Relaxed structures: amorphous Zr62Al20Si18 oxide

A learned potential made each cell by melting and quenching, and DFT then relaxed it at 0 K.

A cell of the glass, with its volume free (Al6O63Si6Zr21), relaxed in r2SCAN+rVV10:
96
Lattice="10.5126 0 0 0 10.5126 0 0 0 10.5126" pbc="T T T"
O 6.273 7.427 0.016
O 4.539 9.188 0.047
Zr 3.929 3.379 0.058
O 0.515 6.377 0.385
O 8.004 0.124 0.516
O 1.495 1.157 0.56
Zr 0.086 8.52 0.565
O 4.349 1.422 0.735
Zr 6.4 1.339 0.79
Zr 9.95 1.231 1.026
Zr 7.942 6.731 1.03
O 9.215 4.741 1.192
Zr 3.068 10.409 1.198
O 8.16 2.492 1.327
Al 5.189 8.052 1.316
O 2.249 3.877 1.41
O 1.97 8.641 1.441
Zr 0.578 4.862 1.983
O 4.259 6.652 2.017
O 10.253 10.024 2.017
O 9.444 7.677 2.09
O 6.986 5.031 2.156
O 4.571 3.767 2.288
O 0.115 2.656 2.445
O 6.66 7.789 2.449
O 4.303 9.204 2.46
Al 8.243 3.792 2.581
Al 5.293 5.33 2.587
O 6.208 1.123 2.803
O 2.78 0.935 3.119
O 1.159 6.538 3.1
Zr 2.992 2.953 3.307
Zr 2.917 7.972 3.297
O 9.408 4.572 3.713
Zr 9.698 8.927 3.758
O 8.234 2.339 3.925
O 8.129 10.128 3.854
Si 7.277 0.984 3.996
O 1.419 4.317 4.019
Si 6.713 7.431 4.053
O 1.244 9.006 4.081
O 5.741 6.07 4.218
O 8.26 7.065 4.405
Zr 10.376 2.664 4.493
Si 1.508 5.875 4.582
O 10.38 0.604 4.828
O 3 6.423 4.808
O 3.948 3.634 4.965
O 6.152 8.532 5.036
O 3.548 9.187 5.002
Zr 2.102 0.149 5.074
O 1.821 2.237 5.147
O 6.549 0.934 5.509
Zr 8.627 5.252 5.543
O 7.004 4.183 5.746
O 0.357 6.206 5.676
Zr 5.122 5.005 5.99
O 9.808 8.774 6.035
Zr 5.102 9.843 6.061
O 3.755 0.948 6.241
O 9.803 3.652 6.177
Al 10.068 10.448 6.44
Zr 3.097 2.786 6.867
Al 10.193 7.321 6.919
O 1.212 10.508 7.05
Zr 6.85 2.157 7.248
O 5.166 3.167 7.246
O 3.358 5.015 7.216
O 8.65 6.471 7.178
O 5.678 6.386 7.309
O 8.939 0.802 7.416
O 1.108 2.594 7.673
O 7.301 8.93 7.874
O 4.64 9.319 7.873
Al 10.004 3.235 7.956
O 8.169 3.356 8.097
O 0.553 7.198 8.42
Zr 7.046 7.088 8.524
Si 3.463 5.729 8.699
O 6.691 1.009 8.892
O 3.4 7.336 8.906
Zr 1.342 1.02 8.989
O 3.155 2.314 8.987
O 10.101 4.713 8.958
Si 3.774 8.896 9.135
Zr 8.283 10.14 9.066
O 2.078 5.138 9.333
Si 0.634 5.865 9.344
O 2.525 9.886 9.462
O 9.891 2.244 9.681
O 4.564 5.042 9.65
O 7.709 5.607 9.794
O 10.324 10.171 9.766
O 8.776 8.06 10.042
Zr 8.169 3.757 10.09
O 6.155 3.152 10.423

A cell of the glass, with its volume free (Al8O66Si6Zr21), relaxed in r2SCAN+rVV10:
101
Lattice="10.795 0 0 0 10.795 0 0 0 10.795" pbc="T T T"
O 0.648 2.289 0.053
O 6.914 3.474 0.139
O 8.551 1.28 0.232
O 4.2 8.683 0.226
O 4.538 4.882 0.422
Al 3.264 3.729 0.48
Si 1.43 7.045 0.516
Si 6.122 4.756 0.607
O 0.606 8.426 0.553
Zr 3.66 10.79 0.689
Si 9.619 5.345 0.762
O 0.385 5.816 0.756
O 3.377 2.051 0.973
O 9.569 3.776 1.301
Zr 7.091 10.54 1.333
O 1.776 0.116 1.407
Si 9.142 2.203 1.43
O 2.62 7.059 1.636
Zr 10.704 9.968 1.616
O 8.759 6.339 1.681
O 6.286 8.704 1.83
O 5.316 0.583 1.928
O 2.236 4.123 1.861
Al 4.397 8.114 1.909
O 8.802 9.748 1.924
Zr 1.531 2.12 2.059
O 10.318 1.33 2.153
O 6.58 4.748 2.198
O 7.781 2.095 2.382
Zr 7.015 6.93 2.557
O 3.654 9.494 2.67
O 4.93 6.71 2.78
Si 7.038 3.397 3.103
Zr 2.544 5.694 3.221
O 0.467 9.631 3.504
Al 4.837 1.27 3.553
O 5.675 2.823 3.676
O 3.007 1.228 3.817
O 0.937 2.747 3.933
O 8.28 4.045 3.89
O 0.66 5.337 4.081
Zr 2.473 9.546 4.234
O 7.697 7.13 4.343
O 2.061 7.528 4.26
O 3.643 4.67 4.455
Zr 10.062 3.773 4.742
O 5.486 0.372 4.851
Al 10.504 9.962 5.066
O 9.202 0.243 5.207
Zr 1.93 1.986 5.632
O 1.185 0.009 5.732
Zr 0.705 6.647 5.692
O 10.558 8.439 5.94
O 6.369 4.917 6.085
O 9.97 5.222 6.118
O 5.1 7.115 6.087
O 3.144 9.225 6.066
O 0.028 2.485 6.213
Zr 7.106 6.884 6.189
O 8.472 3.086 6.255
Zr 4.299 4.935 6.272
Al 5.378 0.79 6.504
O 2.411 6.058 6.521
O 3.479 0.932 6.841
O 5.191 2.713 6.783
Al 6.817 3.378 6.788
Zr 9.193 1.211 6.889
O 2.709 3.539 6.934
Al 4.499 8.516 6.891
O 8.031 8.546 6.867
O 5.498 9.922 7.255
O 7.094 1.084 7.505
O 8.203 6.199 7.846
O 0.27 6.57 7.914
Zr 2.35 10.144 7.893
Zr 9.325 4.499 8.004
Zr 9.924 8.344 8.036
O 9.153 10.398 8.133
O 1.373 1.505 8.336
O 4.139 5.566 8.337
O 7.396 3.734 8.411
Zr 1.987 5.337 8.395
O 3.563 8.403 8.381
Zr 7.2 9.661 8.394
Zr 3.57 2.233 8.497
O 0.75 9.341 8.549
O 6.196 7.701 8.717
O 9.575 2.314 8.79
O 0.418 4.03 8.758
Si 0.39 2.428 9.28
O 3.308 0.228 9.5
O 5.225 2.077 9.499
Al 7.699 6.725 9.503
Zr 7.189 2.036 9.572
O 2.726 3.71 9.627
O 8.563 8.27 9.572
Zr 4.471 7.123 9.661
O 9.019 5.433 10.028
O 2.279 6.648 9.968
O 6.669 10.624 10.172
O 6.507 6.238 10.783

A cell of the glass, with its volume free (Al6O63Si6Zr21), relaxed in r2SCAN+rVV10:
96
Lattice="10.6222 0 0 0 10.6222 0 0 0 10.6222" pbc="T T T"
Zr 2.049 2.105 0.178
O 9.464 0.268 0.29
O 6.741 9.027 0.266
O 3.881 8.696 0.44
Si 0.295 10.09 0.603
Zr 4.983 10.378 0.617
O 10.557 3.027 0.772
O 3.035 6.053 0.75
O 5.006 4.061 1.171
O 1.274 0.506 1.422
O 3.806 1.22 1.415
O 9.263 5.69 1.37
Si 3.637 7.48 1.49
O 10.204 8.895 1.523
Zr 8.112 10.003 1.548
O 6.6 0.851 1.586
O 2.338 3.258 1.889
Al 3.427 4.637 1.871
O 5.097 6.91 1.945
O 7.893 3.562 2.213
Zr 6.196 2.685 2.414
Zr 9.855 3.859 2.424
O 7.856 8.054 2.406
Zr 9.668 7.223 2.656
O 2.66 8.076 2.655
Al 6.205 7.736 2.961
O 5.516 9.384 2.982
Zr 2.584 1.445 3.154
O 8.704 0.013 3.309
O 0.251 5.397 3.28
O 3.347 5.388 3.382
O 9.917 2.298 3.935
O 4.979 3.278 3.966
O 4.349 0.763 4.095
O 1.597 0.059 4.15
O 0.164 7.928 4.217
O 7.258 1.954 4.32
Si 8.731 1.201 4.372
O 8.79 6.398 4.443
Zr 1.949 8.77 4.414
Si 5.011 9.903 4.434
O 2.1 2.863 4.504
O 6.38 7.361 4.635
Zr 3.379 4.691 5.142
Zr 0.273 6.112 5.225
O 3.937 8.922 5.167
O 2.186 6.633 5.446
Si 7.765 7.22 5.433
Zr 5.504 1.97 5.531
O 10 4.292 5.639
O 6.069 10.366 5.567
Zr 0.489 2.565 5.849
O 8.508 8.564 5.838
O 9.212 0.735 5.861
O 4.487 6.145 6.173
O 4.711 3.689 6.566
O 1.981 4.042 6.676
O 1.631 8.851 6.684
O 7.521 6.229 6.766
O 4.206 1.217 6.888
Al 8.83 9.897 6.89
O 1.668 1.485 7.032
Zr 3.429 7.755 7.023
O 10.254 6.393 7.185
O 6.65 1.477 7.309
Zr 9.064 4.674 7.411
O 7.185 3.873 7.594
Zr 5.693 5.444 7.554
O 9.905 2.787 7.659
Zr 5.469 10.254 7.683
Zr 3.221 2.824 7.896
O 5.46 7.834 7.937
O 10.251 9.675 7.905
O 3.579 9.547 8.075
O 7.489 9.55 8.073
Zr 1.733 10.507 8.198
O 2.238 6.972 8.421
Si 6.695 2.549 8.507
Zr 0.323 7.795 8.526
O 4.104 5.355 8.987
O 5.327 3.2 9.135
O 3.081 1.278 9.284
Zr 7.07 7.919 9.273
O 9.268 4.461 9.413
O 5.524 0.353 9.499
O 0.659 1.244 9.495
O 9.032 7.341 9.499
O 2.232 3.809 9.609
O 6.522 5.852 9.583
O 7.675 2.144 9.691
Zr 9.645 2.349 9.684
Al 2.367 5.657 9.663
O 0.677 6.244 10.041
O 1.058 9.315 9.989
Al 5.289 4.702 10.183
Al 9.642 5.869 10.329

A cell of the glass, with its volume free (Al8O66Si6Zr21), relaxed in r2SCAN+rVV10:
101
Lattice="10.7348 0 0 0 10.7348 0 0 0 10.7348" pbc="T T T"
Si 1.236 6.068 0.028
Zr 1.179 0.385 0.065
O 7.507 1.199 0.113
O 5.037 3.005 0.123
Zr 6.607 4.828 0.264
O 4.875 10.316 0.46
Al 9.973 4.122 0.667
O 0.954 4.582 0.716
O 8.57 5.152 0.73
O 4.615 5.693 0.709
O 9.111 7.956 0.898
Si 3.858 9.141 0.904
Zr 5.764 1.278 1.04
O 10.289 10.636 1.198
O 1.54 6.878 1.367
O 2.377 9.704 1.4
O 9.504 2.864 1.803
O 6.745 3.288 1.795
O 1.244 1.711 1.881
O 6.78 6.375 1.88
O 2.814 3.876 2.129
O 4.379 8.218 2.143
O 3.887 1.479 2.205
Al 5.102 6.632 2.186
Zr 8.766 6.636 2.324
Si 2.565 2.314 2.613
Si 8.069 3.008 2.642
Al 1.387 5.151 2.616
O 10.287 5.27 2.731
Zr 10.176 0.791 2.856
O 5.965 0.443 2.969
O 10.397 7.927 3.027
Zr 1.533 8.429 3.06
O 8.162 1.496 3.177
O 2.312 6.389 3.576
O 8.21 4.127 3.817
O 4.899 5.905 3.767
O 8.739 9.97 3.795
O 0.834 10.376 3.776
Al 7.295 0.179 4.1
Zr 4.293 0.461 4.149
O 1.117 4.107 4.092
O 2.636 1.917 4.209
Al 10.051 4.171 4.247
O 8.275 6.991 4.33
O 3.229 9.535 4.452
Si 3.512 5.905 4.563
O 10.246 2.394 4.769
Zr 9.533 8.522 4.908
O 5.959 9.934 5.144
O 0.837 8.294 5.173
O 3.258 4.587 5.471
O 7.569 1.175 5.591
Zr 7.474 5.429 5.689
Zr 1.81 3.106 5.783
O 9.521 4.946 5.761
O 3.492 6.96 5.785
Zr 1.534 10.113 5.79
Al 9.243 1.627 6.008
O 10.101 0.065 6.128
O 4.467 1.094 6.061
Zr 4.801 8.469 6.184
O 6.309 7.049 6.352
O 6.337 4.116 6.619
O 1.751 1.263 6.725
O 8.637 8.669 6.74
Zr 6.278 0.45 7
O 0.986 4.456 7.136
O 3.287 9.595 7.053
O 9.217 2.749 7.379
Zr 2.91 5.563 7.482
O 3.119 3.293 7.559
O 8.294 5.932 7.637
O 0.836 9.397 7.554
O 5.968 9.298 7.743
Zr 9.871 4.608 7.813
O 1.545 6.922 7.823
Zr 9.768 9.997 8.04
O 8.045 0.518 8.096
Zr 3.255 1.384 8.111
O 4.101 7.235 8.14
Zr 7.284 7.642 8.113
Al 5.772 3.606 8.208
O 5.374 1.814 8.316
Zr 2.41 8.568 8.626
O 4.609 4.787 8.987
O 8.924 8.445 9.187
O 7.185 3.684 9.34
O 10.36 0.777 9.403
Zr 8.615 1.984 9.417
O 2.56 10.566 9.37
O 9.921 3.603 9.719
O 6.381 6.679 9.71
O 2.502 5.673 9.815
Al 4.572 6.596 9.776
O 2.395 2.218 10.031
O 10.605 6.483 9.975
O 0.581 8.954 10.095
Si 10.002 8.02 10.335
O 3.662 8.108 10.376
Zr 3.298 3.847 10.694

A cell of the glass, with its volume free (Al8O68Si6Zr22), relaxed in r2SCAN+rVV10:
104
Lattice="10.8407 0 0 0 10.8407 0 0 0 10.8407" pbc="T T T"
O 3.819 3.352 0.292
Zr 4.104 10.426 0.381
Zr 7.411 1.598 0.474
O 2.323 9.53 0.77
O 1.226 1.577 0.868
O 9.831 5.752 0.893
Zr 5.519 4.494 0.99
O 5.103 8.718 1.003
Si 2.52 6.326 1.139
O 4.149 6.39 1.098
O 9.338 1.945 1.257
Zr 0.715 10.441 1.322
Zr 8.717 7.464 1.386
O 2.039 4.822 1.57
O 6.586 6.079 1.649
O 7.136 0.095 1.756
Zr 2.557 2.745 1.898
O 3.83 0.938 2.001
O 6.759 3.022 2.003
O 9.966 8.974 1.967
O 1.527 7.145 2.163
O 0.367 3.348 2.564
Zr 0.21 5.291 2.563
Zr 5.405 7.499 2.64
O 7.343 8.395 2.621
O 4.341 4.082 2.739
Al 10.075 2.019 2.961
O 10.717 0.324 3.113
Si 7.02 9.986 3.052
O 9.354 6.46 3.347
O 5.446 9.669 3.447
Si 7.008 2.716 3.596
Al 9.794 9.752 3.617
O 2.466 1.914 3.841
O 3.76 6.8 3.788
O 2.613 9.546 3.844
O 8.611 2.533 3.903
Zr 3.916 0.19 4.009
O 8.212 10.268 4.094
O 6.214 1.416 4.185
Zr 2.033 7.664 4.218
O 1.183 5.602 4.304
O 6.134 6.396 4.366
O 6.557 3.894 4.593
Zr 4.728 4.828 4.563
O 10.452 8.433 4.614
O 0.015 2.243 4.746
Si 9.419 7.152 4.859
Si 1.539 2.005 5.185
O 4.326 2.941 5.426
O 8.033 7.61 5.582
O 4.794 0.132 5.825
Si 6.532 7.022 5.828
O 9.984 6.088 5.898
O 1.824 0.672 6.013
O 5.502 8.243 6.007
Zr 9.328 2.567 6.106
O 1.866 3.316 6.124
O 1.767 7.267 6.206
Zr 5.819 1.885 6.257
Zr 0.841 5.207 6.33
O 3.697 5.18 6.389
O 9.237 0.806 6.823
Al 3.464 3.421 6.939
O 6.271 5.826 6.936
O 7.564 2.976 7.023
O 10.342 3.886 7.132
O 3.16 9.473 7.292
Zr 5.219 9.577 7.431
O 3.753 1.748 7.632
O 6.529 0.372 7.686
O 5.358 3.561 7.855
Al 4.713 5.444 7.934
Zr 2.107 0.371 8.031
Zr 2.246 7.846 8.038
Al 8.247 0.271 8.14
O 0.971 5.928 8.325
O 6.531 8.227 8.418
O 3.985 6.978 8.496
O 8.853 9.476 8.514
O 0.568 1.445 8.647
O 3.201 4.178 8.626
Zr 7.287 4.341 8.577
O 8.419 6.12 8.634
O 1.029 9.369 8.623
Al 8.162 7.883 9.04
Al 10.347 9.344 9.437
Zr 4.527 2.325 9.519
Al 1.966 4.938 9.518
O 4.499 9.34 9.458
O 8.494 1.243 9.606
O 5.7 5.533 9.614
O 8.98 3.822 9.677
Zr 10.088 5.537 9.694
O 3.115 0.813 9.825
O 9.892 7.722 10.009
O 0.653 3.982 10.132
Zr 5.42 7.631 10.087
Zr 10.438 2.125 10.224
O 6.431 3.275 10.307
O 2.06 6.463 10.431
O 5.614 0.89 10.491
O 10.445 10.636 10.581
O 7.446 7.83 10.691
